Crystal record: FrK2AgAu2As2 (C2/m)

This crystal was derived from FrK2Au3Bi2 (R-3m; itself a constructed crystal) by replacing 33.3% of the Au by Ag in an ordered pattern, then replacing Bi by As.

The geometry is from r2SCAN (VASP, 450 eV cutoff) under symmetry constraints. Values from the hybrid HSE06 (VASP) and PBEsol (VASP) follow a separate relaxation.

Computing times, on virtual CPUs of a shared Intel Xeon server
Method | k-points | One run
r2SCAN (VASP) | 5×5×4 | 6.2 min on 1 CPU
PBEsol (VASP) | 5×5×4 | 2.9 min on 1 CPU
HSE06 (VASP) | 2×2×2 | 5.5 min on 2 CPUs
r2SCAN0 (VASP) | 3×3×2 | 3 min on 6 CPUs
One run is the wall time to compute the 8-atom cell from scratch, at fixed geometry with those k-points, plus any analysis of its bands, orbitals and charges, which differs between methods. Semilocal runs correct the energies, forces and stresses of HSE06 (VASP) for a coarse k-mesh, and a single run's time leaves them out.

Optical values are for the mean permittivity over polarisations, from direct transitions, broadened by 0.1 eV or more, and lack excitons, local fields and phonons. They have a k-mesh of their own (8×8×6), which can leave them a few per cent off. For HSE06 they come from its own bands, often on a coarser mesh. The onset of absorption is not the band gap. In tests on known crystals, it was typically 23% too low in PBEsol and 8% too low in r2SCAN, but 9% too high with the hybrid HSE06. In tests on transparent crystals, the index at 589 nm was typically 11% too high in PBEsol and 6% too high in r2SCAN, and 3 or 4% off with the hybrid HSE06. The HSE06 k-mesh is coarse, which can put its gap about 0.1 eV off.

The crystal is monoclinic (C2/m). Its primitive cell in POSCAR format:
FrK2AgAu2As2
1.0
3.1664 5.2754 0.0554
-3.1664 5.2754 0.0554
0 -3.4387 7.0212
K Ag Au As Fr
2 1 2 2 1
Direct
0.4124 0.4124 0.241
0.5876 0.5876 0.759
0 0 0.5
0.5 0 0.5
0 0.5 0.5
0.2546 0.2546 0.7516
0.7454 0.7454 0.2484
0 0 0

Band gap (eV): r2SCAN gives 1.02, HSE06 gives 1.51, PBEsol gives 0.59
Formation energy (eV/atom): r2SCAN gives −0.556, HSE06 gives −0.507, PBEsol gives −0.420
Volume per atom (Å³): r2SCAN gives 29.47, HSE06 gives 30.16, PBEsol gives 28.27
Onset of strong absorption (10 per μm), in eV: r2SCAN gives 1.90, HSE06 gives 2.32, PBEsol gives 1.52
Reflectance at 589 nm (%): r2SCAN gives 35.3, HSE06 gives 28.6, PBEsol gives 40.7
Refractive index at 589 nm: r2SCAN gives 3.73, HSE06 gives 3.29, PBEsol gives 3.71

In r2SCAN the gap is direct; the valence edge is mainly Au d and As p. r2SCAN0 typically makes a semiconductor's gap 0.7 eV too wide. The hybrid r2SCAN0 in the program VASP disagrees on the band gap, giving 2.16 eV.

At 0 K, PBEsol finds no imaginary vibration at the zone centre.